Relaxed structures from a DFT study of interstitial H in amorphous InGaZnO4 of low density (4.75 g/cm³)

They can include metastable forms and reference structures, such as a clean host or a free molecule. Learned potentials proposed many of the starting structures, and made any amorphous part.

A periodic cell (24 Ga, 1 H, 24 In, 96 O and 24 Zn atoms, charge +1), relaxed in r2SCAN:
169
Lattice="13.9184 0 0 0 13.9184 0 0 0 13.9184" pbc="T T T"
O 4.182 0.525 0.028
O 6.407 2.188 0.126
In 13.26 4.232 0.185
O 1.992 6.739 0.181
Ga 10.314 10.739 0.438
O 12.211 11.533 0.449
O 9.728 12.537 0.509
O 0.54 0.246 0.642
O 13.303 8.724 0.624
O 5.856 11.831 0.586
In 0.338 10.573 0.818
In 6.071 0.135 0.982
O 11.417 0.707 0.984
O 9.061 2.806 0.99
O 6.626 5.156 1.173
O 10.451 7.038 1.279
In 7.028 10.356 1.33
O 13.36 5.767 1.5
Ga 13.143 1.075 1.614
Zn 7.312 3.381 1.579
O 12.79 2.885 1.661
In 0.676 7.391 1.695
O 4.618 7.823 1.684
O 7.466 8.438 1.84
O 2.398 12.36 1.931
Zn 9.735 13.831 1.967
In 10.748 2.783 2.108
O 1.927 9.165 2.142
O 10.35 10.045 2.175
O 7.77 0.305 2.335
Zn 11.758 6.026 2.427
Zn 11.977 11.415 2.423
In 6.346 6.753 2.457
In 9.354 8.031 2.726
Ga 3.594 8.771 2.841
O 13.818 11.072 2.79
O 5.275 13.279 2.936
O 7.809 11.416 3
Ga 3.846 12.164 3.033
O 10.847 4.489 3.231
O 10.67 12.518 3.221
O 13.375 0.476 3.309
O 4.558 10.411 3.329
O 10.282 1.305 3.543
O 7.354 3.218 3.491
Ga 6.999 12.966 3.537
O 8.271 6.271 3.609
In 0.816 12.849 3.574
O 13.88 7.862 3.665
Ga 9.505 11.034 3.726
Zn 0.787 9.575 3.754
O 5.488 5.705 4.04
O 10.942 7.018 4.01
In 8.36 1.627 4.254
Ga 9.837 5.527 4.321
O 9.097 9.279 4.347
O 3.505 8.031 4.531
O 2.727 12.633 4.508
In 11.719 13.784 4.575
Zn 12.305 8.131 4.669
In 7.11 4.683 4.924
Ga 5.312 9.981 5.019
O 7.475 13.825 5.05
O 6.316 8.423 5.216
O 13.35 12.557 5.163
O 1.321 10.219 5.495
O 9.934 11.488 5.482
In 5.024 6.789 5.724
Ga 7.912 9.257 5.722
O 6.851 10.883 5.651
O 9.127 4.766 5.811
O 12.152 9.499 5.924
Ga 2.649 11.529 5.941
O 7.643 2.405 6.174
O 4.009 10.325 6.231
Zn 13.425 10.981 6.208
O 10.695 0.384 6.27
In 2.556 8.64 6.316
Ga 10.609 10.17 6.593
O 6.389 5.518 6.726
In 6.811 0.643 6.937
Zn 9.665 12.796 6.896
O 9.102 9.179 7.117
O 5.319 12.966 7.053
O 3.832 7.321 7.284
Ga 6.694 11.745 7.281
In 8.853 3.539 7.43
O 2.294 12.127 7.617
O 7.983 12.996 7.731
Zn 11.236 1.062 7.908
O 13.62 11.145 8.085
O 10.603 11.353 8.104
Zn 3.83 13.085 8.149
O 1.972 9.083 8.263
O 10.225 2.519 8.476
Zn 6.449 5.445 8.611
O 6.974 10.447 8.55
Ga 1.381 10.775 8.624
O 6.044 1.291 8.723
Zn 8.934 10.288 8.767
Zn 3.701 8.324 8.957
Zn 12.296 12.153 9.027
O 12.284 0.222 9.199
O 7.726 3.842 9.16
O 5.092 4.231 9.411
Ga 6.241 2.839 9.661
O 3.642 0.007 9.824
O 4.322 9.927 9.91
Ga 6.02 10.512 10.109
Zn 5.687 0.047 10.17
O 0.611 2.107 10.213
O 7.129 6.521 10.152
Zn 9.905 2.898 10.327
Zn 2.4 1.368 10.386
O 4.359 7.076 10.353
O 1.727 11.118 10.401
Ga 12.79 1.445 10.467
O 9.938 4.964 10.475
O 9.545 9.859 10.504
O 11.884 3.01 10.829
O 12.521 11.269 10.783
O 6.175 12.221 10.787
In 3.962 4.994 10.907
O 1.997 5.603 10.912
Zn 2.659 12.694 10.968
Ga 8.39 5.632 11.133
Ga 5.934 7.537 11.165
O 5.986 1.824 11.281
O 3.093 2.923 11.314
O 6.691 9.216 11.32
Ga 10.858 10.867 11.273
In 1.081 3.788 11.369
In 11.755 5.053 11.407
H 3.534 7.855 11.438
Zn 3.217 10.179 11.521
Zn 0.225 10.677 11.577
O 13.878 8.695 11.807
O 10.182 12.479 11.825
O 9.036 2.069 11.873
O 1.949 0.244 12.106
O 12.833 0.503 12.096
In 8.643 8.976 12.132
O 13.659 5.254 12.226
In 1.188 7.054 12.191
O 3.033 8.349 12.165
O 11.557 7.032 12.338
O 7.671 4.49 12.401
O 3.732 11.848 12.409
Ga 7.409 1.603 12.521
O 8.797 6.954 12.508
Zn 5.618 12.197 12.638
O 4.701 4.387 12.805
Ga 0.486 1.023 12.901
In 4.464 2.308 12.869
O 5.606 6.948 12.898
Ga 12.417 8.524 12.928
O 10.899 9.678 12.851
Zn 8.547 12.474 12.869
O 7.139 13.727 12.978
O 0.619 2.837 13.18
Zn 9.344 3.497 13.174
O 1.185 11.399 13.15
Ga 6.247 5.244 13.336
In 11.512 13.291 13.282
O 10.936 4.64 13.41
Ga 10.278 6.433 13.539
O 8.454 10.419 13.626
Zn 3.854 7.356 13.877
In 2.557 12.987 13.86

A periodic cell (24 Ga, 1 H, 24 In, 96 O and 24 Zn atoms, charge +1), relaxed in HSE06:
169
Lattice="13.9184 0 0 0 13.9184 0 0 0 13.9184" pbc="T T T"
O 4.191 0.525 0
O 6.414 2.181 0.109
In 13.265 4.243 0.192
O 1.978 6.747 0.174
Ga 10.329 10.737 0.445
O 12.208 11.542 0.466
O 9.735 12.529 0.529
O 13.318 8.73 0.612
O 5.905 11.822 0.568
O 0.536 0.275 0.66
In 0.313 10.583 0.806
In 6.073 0.13 0.952
O 11.422 0.693 1.015
O 9.072 2.862 1.026
O 6.589 5.157 1.17
O 10.442 7.022 1.299
In 7.066 10.359 1.327
O 13.363 5.767 1.507
Ga 13.14 1.095 1.631
O 12.758 2.896 1.648
Zn 7.3 3.391 1.59
In 0.671 7.393 1.688
O 4.612 7.832 1.687
O 7.462 8.44 1.847
O 2.401 12.385 1.921
Zn 9.74 13.822 1.992
O 1.929 9.149 2.143
In 10.739 2.795 2.152
O 10.348 10.05 2.185
O 7.757 0.307 2.312
Zn 11.762 6.02 2.45
In 6.332 6.76 2.435
Zn 11.973 11.411 2.443
In 9.344 8.016 2.732
O 13.83 11.084 2.773
Ga 3.59 8.769 2.851
O 5.265 13.271 2.895
O 7.808 11.426 2.997
Ga 3.836 12.166 3.029
O 13.389 0.499 3.325
O 10.87 4.484 3.283
O 4.537 10.415 3.348
O 10.675 12.517 3.257
O 7.321 3.225 3.511
Ga 6.981 12.975 3.507
O 10.255 1.313 3.565
O 8.277 6.255 3.597
In 0.815 12.858 3.56
O 13.873 7.855 3.653
Zn 0.781 9.57 3.734
Ga 9.493 11.024 3.733
O 5.49 5.739 4.027
O 10.932 7.021 4.031
In 8.322 1.628 4.241
Ga 9.84 5.532 4.34
O 9.058 9.269 4.331
O 3.491 8.026 4.534
O 2.711 12.626 4.497
In 11.741 13.794 4.574
Zn 12.322 8.096 4.7
In 7.106 4.722 4.904
Ga 5.303 9.979 5.031
O 7.415 13.845 5.018
O 13.354 12.541 5.13
O 6.296 8.424 5.249
O 1.316 10.199 5.485
O 9.905 11.444 5.492
In 5.007 6.787 5.72
Ga 7.902 9.251 5.727
O 6.842 10.869 5.665
O 9.104 4.79 5.822
O 12.149 9.484 5.935
Ga 2.628 11.514 5.921
O 7.69 2.364 6.181
O 3.988 10.32 6.221
Zn 13.421 10.975 6.202
O 10.778 0.338 6.297
In 2.552 8.636 6.313
Ga 10.602 10.141 6.598
O 6.361 5.509 6.707
In 6.813 0.636 6.928
Zn 9.703 12.775 6.902
O 9.1 9.145 7.114
O 5.334 12.964 7.08
O 3.803 7.3 7.265
Ga 6.714 11.752 7.282
In 8.863 3.531 7.41
O 2.287 12.123 7.592
O 8.002 13.008 7.693
Zn 11.283 1.114 7.904
O 13.632 11.164 8.075
O 10.609 11.324 8.1
Zn 3.803 13.107 8.117
O 1.968 9.082 8.25
O 10.26 2.567 8.454
Zn 6.457 5.428 8.6
O 6.999 10.468 8.559
Ga 1.385 10.774 8.612
O 6.034 1.285 8.703
Zn 8.954 10.255 8.773
Zn 3.688 8.291 8.951
Zn 12.307 12.158 9.029
O 7.722 3.82 9.12
O 12.291 0.238 9.213
O 5.092 4.221 9.407
Ga 6.239 2.829 9.635
O 3.615 0.002 9.81
O 4.342 9.886 9.905
Ga 6.025 10.502 10.1
Zn 5.661 0.046 10.154
O 0.6 2.119 10.233
O 7.134 6.515 10.154
Zn 9.907 2.927 10.312
Zn 2.39 1.373 10.392
O 4.358 7.053 10.357
O 1.739 11.11 10.387
Ga 12.782 1.452 10.49
O 9.944 4.992 10.481
O 9.555 9.873 10.526
O 11.878 3.019 10.832
O 12.525 11.253 10.772
O 6.137 12.211 10.777
In 3.958 4.978 10.892
O 1.999 5.585 10.925
Zn 2.652 12.694 10.977
Ga 8.407 5.667 11.15
Ga 5.931 7.528 11.158
O 5.987 1.824 11.263
O 3.089 2.918 11.329
O 6.699 9.204 11.308
Ga 10.874 10.87 11.294
In 1.081 3.784 11.385
In 11.753 5.051 11.418
H 3.537 7.843 11.441
Zn 3.228 10.168 11.496
Zn 0.237 10.669 11.562
O 13.896 8.679 11.806
O 9.022 2.1 11.868
O 10.214 12.481 11.86
O 1.931 0.239 12.115
O 12.824 0.524 12.126
In 8.637 8.99 12.127
O 13.656 5.243 12.226
In 1.195 7.043 12.185
O 3.034 8.338 12.156
O 7.692 4.534 12.42
O 11.578 7.029 12.353
O 3.714 11.835 12.418
Ga 7.405 1.6 12.499
O 8.829 6.989 12.509
Zn 5.603 12.181 12.631
O 4.716 4.377 12.775
Ga 0.484 1.035 12.917
In 4.48 2.309 12.859
O 5.605 6.948 12.892
Ga 12.433 8.524 12.918
O 10.93 9.687 12.86
Zn 8.568 12.487 12.889
O 7.148 13.728 12.958
O 0.616 2.848 13.192
Zn 9.341 3.505 13.191
O 1.16 11.417 13.157
Ga 6.242 5.249 13.329
In 11.522 13.298 13.314
O 10.937 4.655 13.405
Ga 10.295 6.445 13.548
O 8.48 10.407 13.629
Zn 3.847 7.372 13.881
In 2.552 12.989 13.854

A periodic cell (24 Ga, 24 In, 96 O and 24 Zn atoms), relaxed in r2SCAN:
168
Lattice="13.9184 0 0 0 13.9184 0 0 0 13.9184" pbc="T T T"
O 4.174 0.513 0.005
O 6.36 2.184 0.084
O 1.531 6.223 0.274
In 0.154 4.443 0.426
Ga 10.338 10.744 0.44
O 12.227 11.506 0.453
O 9.777 12.563 0.522
O 5.837 11.829 0.595
O 0.628 0.261 0.661
O 13.263 8.674 0.694
In 0.35 10.495 0.795
O 9.013 2.64 0.937
In 6.055 0.139 0.971
O 11.498 0.731 0.995
O 6.645 5.151 1.12
O 10.426 7.126 1.277
In 7.049 10.386 1.337
O 12.91 2.951 1.414
Zn 7.315 3.358 1.538
Ga 13.235 1.154 1.585
O 4.617 7.797 1.67
In 10.835 2.839 1.834
In 0.59 7.353 1.825
O 7.443 8.456 1.849
O 13.398 5.641 1.944
O 2.431 12.347 1.93
Zn 9.763 13.893 1.95
O 1.905 9.103 2.123
O 10.356 10.075 2.191
O 7.771 0.318 2.303
Zn 11.637 5.988 2.346
In 6.361 6.721 2.446
Zn 12.001 11.446 2.429
In 9.332 8.056 2.754
Ga 3.586 8.764 2.817
O 13.852 11.097 2.753
O 7.829 11.443 2.996
Ga 3.87 12.169 3.037
O 5.293 13.292 2.951
O 10.7 4.45 3.1
O 10.697 12.559 3.222
O 13.454 0.573 3.296
O 4.557 10.404 3.308
O 10.34 1.387 3.441
O 7.305 3.223 3.453
In 0.844 12.885 3.519
Ga 7.028 12.999 3.529
O 8.238 6.285 3.587
Ga 9.525 11.066 3.72
O 13.899 7.926 3.798
Zn 0.784 9.63 3.756
O 5.471 5.702 4.033
O 10.909 6.988 4.018
In 8.421 1.682 4.172
Ga 9.796 5.496 4.268
O 9.095 9.308 4.36
O 3.531 8.064 4.516
O 2.74 12.652 4.503
In 11.755 13.884 4.512
Zn 12.256 8.111 4.696
In 7.074 4.647 4.931
Ga 5.293 9.966 5.008
O 7.558 13.872 5.016
O 13.353 12.586 5.093
O 6.316 8.427 5.238
O 1.321 10.252 5.499
O 9.907 11.512 5.479
O 6.829 10.9 5.623
In 5.017 6.789 5.725
Ga 7.902 9.289 5.728
O 9.113 4.765 5.779
O 12.124 9.536 5.91
Ga 2.646 11.549 5.936
O 7.638 2.447 6.114
O 10.755 0.424 6.247
O 4.002 10.338 6.223
Zn 13.408 11.025 6.173
In 2.541 8.652 6.3
Ga 10.59 10.205 6.598
O 6.373 5.509 6.721
In 6.83 0.674 6.886
Zn 9.681 12.855 6.852
O 5.322 13.005 6.986
O 9.078 9.228 7.135
O 3.775 7.301 7.25
Ga 6.689 11.776 7.247
In 8.861 3.537 7.403
O 2.302 12.127 7.621
O 7.99 13.017 7.689
Zn 11.27 1.06 7.923
O 13.628 11.175 8.052
O 10.591 11.396 8.097
Zn 3.848 13.095 8.106
O 1.942 9.071 8.249
O 10.232 2.516 8.444
O 6.936 10.494 8.537
Zn 6.445 5.466 8.616
Ga 1.375 10.77 8.625
O 6.07 1.29 8.689
Zn 8.908 10.361 8.776
Zn 3.605 8.252 9
Zn 12.291 12.133 9.029
O 7.753 3.832 9.14
O 12.283 0.201 9.233
O 5.117 4.216 9.385
Ga 6.26 2.833 9.645
O 3.631 13.88 9.797
O 4.276 9.864 9.949
Zn 5.66 0.053 10.137
O 7.204 6.574 10.081
Ga 5.953 10.521 10.085
O 4.442 6.981 10.193
O 0.594 2.084 10.264
Zn 9.863 2.91 10.297
Zn 2.391 1.322 10.373
O 1.731 11.053 10.408
Ga 12.779 1.405 10.526
O 9.521 9.928 10.515
O 9.972 4.942 10.559
O 12.54 11.22 10.762
O 6.122 12.226 10.763
O 11.803 2.908 10.881
In 3.956 5.011 10.854
O 1.985 5.62 10.921
Zn 2.712 12.605 10.959
Ga 8.41 5.663 11.108
Ga 5.925 7.549 11.056
O 5.938 1.798 11.249
O 3.131 2.914 11.189
O 6.662 9.239 11.284
Ga 10.885 10.855 11.302
In 1.115 3.781 11.364
Zn 3.205 10.014 11.598
Zn 0.236 10.617 11.584
In 11.718 4.865 11.685
O 8.948 2.048 11.81
O 13.875 8.654 11.877
O 10.259 12.492 11.855
O 2 0.201 12.075
In 8.595 9.018 12.116
O 12.938 0.535 12.179
O 7.58 4.507 12.304
O 13.655 5.085 12.314
In 1.291 7.066 12.277
O 3.734 11.764 12.422
Ga 7.349 1.559 12.485
O 11.569 6.935 12.456
O 8.755 7.006 12.482
O 2.886 8.424 12.591
Zn 5.61 12.178 12.631
In 4.4 2.312 12.83
O 4.639 4.404 12.786
O 5.716 6.981 12.819
Ga 0.622 1.078 12.932
O 10.908 9.653 12.858
Zn 8.611 12.525 12.88
Ga 12.404 8.451 12.972
O 7.13 13.689 12.969
Zn 9.139 3.482 13.138
O 1.137 11.425 13.159
O 1.081 2.841 13.271
Ga 6.2 5.243 13.292
In 11.601 13.291 13.314
O 10.617 4.647 13.523
Ga 10.164 6.45 13.565
O 8.47 10.452 13.63
Zn 4.145 7.7 13.759
In 2.569 12.941 13.844

A periodic cell (24 Ga, 24 In, 96 O and 24 Zn atoms), relaxed in HSE06:
168
Lattice="13.9184 0 0 0 13.9184 0 0 0 13.9184" pbc="T T T"
O 6.375 2.178 0.066
O 1.493 6.225 0.267
In 0.115 4.449 0.419
Ga 10.357 10.744 0.443
O 12.23 11.524 0.472
O 9.784 12.555 0.539
O 5.892 11.817 0.573
O 0.618 0.285 0.677
O 13.281 8.688 0.679
In 0.336 10.512 0.793
In 6.06 0.132 0.939
O 11.499 0.726 1.03
O 9.028 2.702 0.971
O 6.614 5.157 1.119
O 10.409 7.099 1.294
In 7.096 10.388 1.33
O 12.883 2.96 1.439
Ga 13.233 1.172 1.608
Zn 7.304 3.372 1.55
O 4.623 7.808 1.678
In 0.575 7.354 1.816
In 10.826 2.825 1.901
O 13.382 5.651 1.928
O 7.442 8.458 1.854
O 2.429 12.37 1.921
Zn 9.766 13.872 1.978
O 1.905 9.081 2.128
O 10.354 10.078 2.195
O 7.757 0.317 2.281
Zn 11.626 5.972 2.377
In 6.355 6.726 2.434
Zn 12 11.437 2.447
O 13.863 11.101 2.745
In 9.323 8.041 2.756
Ga 3.58 8.755 2.826
O 5.279 13.279 2.907
O 7.829 11.451 2.993
Ga 3.856 12.167 3.033
O 10.715 4.434 3.162
O 13.458 0.579 3.316
O 4.529 10.404 3.328
O 10.702 12.549 3.256
O 10.308 1.375 3.474
O 7.276 3.225 3.473
In 0.839 12.887 3.518
Ga 7.006 13.004 3.498
O 8.234 6.27 3.577
Zn 0.779 9.616 3.742
Ga 9.514 11.055 3.727
O 13.884 7.916 3.784
O 5.471 5.727 4.024
O 10.892 6.987 4.04
In 8.381 1.677 4.166
Ga 9.788 5.5 4.292
O 9.059 9.297 4.344
O 3.515 8.054 4.521
O 2.724 12.642 4.495
In 11.769 13.877 4.523
Zn 12.266 8.076 4.726
In 7.061 4.672 4.918
Ga 5.283 9.96 5.017
O 7.49 13.888 4.986
O 13.355 12.565 5.074
O 6.296 8.424 5.269
O 1.318 10.23 5.49
O 9.881 11.473 5.489
O 6.817 10.884 5.633
In 4.997 6.785 5.72
Ga 7.892 9.28 5.731
O 9.077 4.79 5.796
O 12.118 9.518 5.923
Ga 2.629 11.532 5.921
O 7.675 2.41 6.119
O 3.983 10.329 6.217
Zn 13.406 11.009 6.173
O 10.825 0.376 6.277
In 2.537 8.647 6.301
Ga 10.583 10.179 6.604
O 6.334 5.492 6.703
In 6.824 0.668 6.877
Zn 9.713 12.831 6.864
O 5.328 13.002 7.008
O 9.075 9.197 7.13
O 3.748 7.281 7.234
Ga 6.701 11.782 7.243
In 8.864 3.531 7.387
O 2.297 12.122 7.599
O 8 13.03 7.652
Zn 11.312 1.11 7.92
O 13.64 11.187 8.047
O 10.595 11.371 8.094
Zn 3.818 13.124 8.079
O 1.941 9.07 8.239
O 10.257 2.558 8.422
O 6.955 10.512 8.54
Zn 6.442 5.444 8.606
Ga 1.381 10.768 8.617
O 6.046 1.281 8.667
Zn 8.923 10.328 8.78
Zn 3.603 8.225 8.992
Zn 12.306 12.143 9.029
O 7.733 3.807 9.098
O 12.295 0.22 9.241
O 5.1 4.202 9.378
Ga 6.245 2.821 9.615
O 3.606 13.885 9.785
O 4.295 9.825 9.953
Zn 5.638 0.052 10.123
O 7.209 6.561 10.074
Ga 5.956 10.512 10.071
O 4.449 6.955 10.191
O 0.589 2.103 10.284
Zn 9.871 2.932 10.284
Zn 2.383 1.334 10.387
O 1.745 11.053 10.396
Ga 12.777 1.417 10.543
O 9.977 4.97 10.535
O 9.535 9.946 10.533
In 3.953 4.997 10.846
O 12.547 11.213 10.751
O 6.09 12.217 10.75
O 11.801 2.921 10.871
O 1.993 5.611 10.951
Ga 5.931 7.539 11.04
Zn 2.705 12.613 10.968
Ga 8.43 5.691 11.116
O 5.944 1.799 11.231
O 3.127 2.913 11.223
O 6.677 9.227 11.26
Ga 10.903 10.866 11.319
In 1.113 3.785 11.387
Zn 3.215 10.016 11.591
Zn 0.249 10.62 11.572
In 11.715 4.88 11.66
O 8.946 2.071 11.808
O 13.907 8.648 11.874
O 10.291 12.501 11.887
O 1.978 0.2 12.088
In 8.593 9.032 12.102
O 12.923 0.559 12.204
O 7.613 4.543 12.319
O 13.638 5.066 12.307
In 1.321 7.075 12.285
O 3.722 11.769 12.432
Ga 7.353 1.559 12.462
O 8.79 7.039 12.469
O 11.59 6.951 12.454
O 2.911 8.421 12.589
Zn 5.603 12.167 12.622
In 4.428 2.32 12.827
O 4.67 4.401 12.759
O 5.736 6.989 12.808
Ga 0.613 1.09 12.948
O 10.948 9.672 12.864
Zn 8.632 12.539 12.894
O 7.142 13.693 12.947
Ga 12.431 8.459 12.956
Zn 9.159 3.487 13.15
O 1.129 11.431 13.168
O 1.05 2.853 13.287
Ga 6.214 5.252 13.283
In 11.609 13.305 13.346
O 10.625 4.676 13.48
Ga 10.189 6.471 13.559
O 8.499 10.437 13.627
Zn 4.182 7.719 13.758
In 2.565 12.95 13.841
O 4.184 0.519 13.902

A periodic cell (24 Ga, 1 H, 24 In, 96 O and 24 Zn atoms, charge +1), relaxed in r2SCAN:
169
Lattice="13.9184 0 0 0 13.9184 0 0 0 13.9184" pbc="T T T"
O 4.234 0.597 0.041
O 6.425 2.265 0.1
In 13.291 4.252 0.138
O 2.033 6.829 0.101
Ga 10.325 10.725 0.434
O 12.235 11.561 0.479
O 9.737 12.512 0.526
O 13.306 8.725 0.592
O 0.488 0.216 0.656
O 5.91 11.887 0.659
In 0.268 10.592 0.84
O 9.072 2.865 0.943
In 6.097 0.22 1.004
O 11.389 0.712 1.008
O 6.649 5.216 1.048
O 10.468 7.047 1.241
In 7.063 10.382 1.345
Zn 7.327 3.452 1.523
O 13.401 5.778 1.465
Ga 13.124 1.093 1.616
O 12.782 2.902 1.609
In 0.707 7.412 1.641
O 4.615 7.834 1.624
O 7.488 8.45 1.801
O 2.421 12.398 1.895
Zn 9.747 13.815 1.985
In 10.744 2.795 2.077
O 1.965 9.153 2.175
O 10.361 10.049 2.18
O 7.789 0.327 2.347
Zn 11.789 6.04 2.384
In 6.364 6.763 2.367
Zn 11.979 11.409 2.465
In 9.371 8.031 2.7
O 13.834 11.053 2.823
Ga 3.633 8.755 2.85
O 7.827 11.437 3.011
Ga 3.865 12.169 3.004
O 5.277 13.312 2.957
O 10.877 4.503 3.198
O 13.387 0.512 3.317
O 4.575 10.413 3.333
O 10.677 12.52 3.253
O 7.367 3.243 3.431
O 10.294 1.33 3.542
In 0.826 12.87 3.531
Ga 6.999 12.976 3.539
O 8.279 6.264 3.557
O 13.872 7.869 3.609
Ga 9.505 11.028 3.744
Zn 0.842 9.543 3.794
O 5.501 5.683 3.922
O 10.949 7.031 3.971
In 8.354 1.643 4.208
Ga 9.854 5.534 4.278
O 9.064 9.267 4.328
O 2.721 12.587 4.475
O 3.565 8.106 4.613
Zn 12.315 8.143 4.63
In 11.742 13.813 4.574
In 7.132 4.693 4.873
Ga 5.301 9.973 5.032
O 7.502 13.838 5.04
O 13.375 12.558 5.133
O 6.301 8.417 5.278
O 9.912 11.459 5.5
In 5.012 6.753 5.589
O 1.354 10.15 5.564
O 6.849 10.878 5.644
Ga 7.913 9.256 5.731
O 9.137 4.796 5.778
O 12.144 9.496 5.899
Ga 2.643 11.527 5.932
O 7.644 2.438 6.124
Zn 13.419 10.979 6.168
O 10.724 0.368 6.277
O 4.034 10.35 6.285
In 2.648 8.693 6.517
Ga 10.61 10.153 6.609
O 6.356 5.542 6.652
In 6.821 0.669 6.909
Zn 9.669 12.794 6.892
O 5.325 12.998 7.005
O 3.597 6.929 7.128
O 9.099 9.162 7.127
Ga 6.694 11.772 7.258
In 8.899 3.53 7.376
O 2.276 12.176 7.582
O 7.986 13.02 7.714
Zn 11.265 1.053 7.915
O 13.58 11.124 8.046
H 3.913 6.905 8.057
O 10.59 11.34 8.109
Zn 3.853 13.074 8.136
O 10.259 2.526 8.443
O 2.054 9.157 8.437
Zn 6.51 5.469 8.542
O 6.973 10.502 8.556
Ga 1.342 10.876 8.637
O 6.097 1.312 8.711
Zn 8.922 10.298 8.767
Zn 12.282 12.144 9.023
O 7.768 3.877 9.092
O 12.286 0.204 9.213
O 5.151 4.256 9.353
Ga 6.298 2.867 9.635
O 4.433 7.113 9.888
Zn 3.314 8.773 9.922
O 4.26 10.494 9.907
O 3.77 13.786 9.889
O 7.182 6.556 10.075
Ga 6.043 10.632 10.127
Zn 5.783 0.084 10.185
O 0.661 2.008 10.259
Zn 9.955 2.916 10.297
O 9.982 4.982 10.445
O 1.615 11.268 10.381
Zn 2.429 1.132 10.52
Ga 12.82 1.426 10.474
O 9.489 9.878 10.524
Zn 3.317 12.075 10.716
O 11.929 3.017 10.782
In 3.99 5.037 10.799
O 2.033 5.583 10.831
O 12.472 11.262 10.774
O 6.332 12.292 10.896
Ga 5.859 7.547 10.957
Ga 8.427 5.664 11.072
O 3.142 2.86 11.229
O 6.604 9.223 11.238
O 6.056 1.861 11.261
In 1.157 3.734 11.335
Ga 10.818 10.865 11.29
In 11.811 5.061 11.364
Zn 0.199 10.679 11.494
O 9.081 2.095 11.847
O 13.885 8.702 11.754
O 10.18 12.495 11.837
O 3.002 8.439 11.958
O 12.81 0.539 12.134
In 1.265 7.087 12.084
In 8.536 8.975 12.108
O 1.939 0.236 12.193
O 13.723 5.247 12.164
O 7.686 4.505 12.312
O 11.584 7.04 12.289
Ga 7.456 1.658 12.526
O 8.808 6.969 12.475
Zn 2.812 10.179 12.534
O 3.818 11.809 12.607
O 4.698 4.417 12.708
O 5.551 6.943 12.697
Zn 5.714 12.214 12.713
In 4.489 2.337 12.809
Ga 0.485 1.04 12.921
Ga 12.439 8.528 12.883
O 10.922 9.69 12.858
Zn 8.553 12.497 12.874
O 7.196 13.799 13.045
Zn 9.385 3.541 13.123
O 0.666 2.855 13.186
Ga 6.252 5.27 13.213
O 1.286 11.22 13.171
In 11.503 13.31 13.294
O 10.976 4.667 13.368
Ga 10.304 6.458 13.492
O 8.444 10.421 13.602
Zn 3.884 7.397 13.727
In 2.602 13.092 13.843
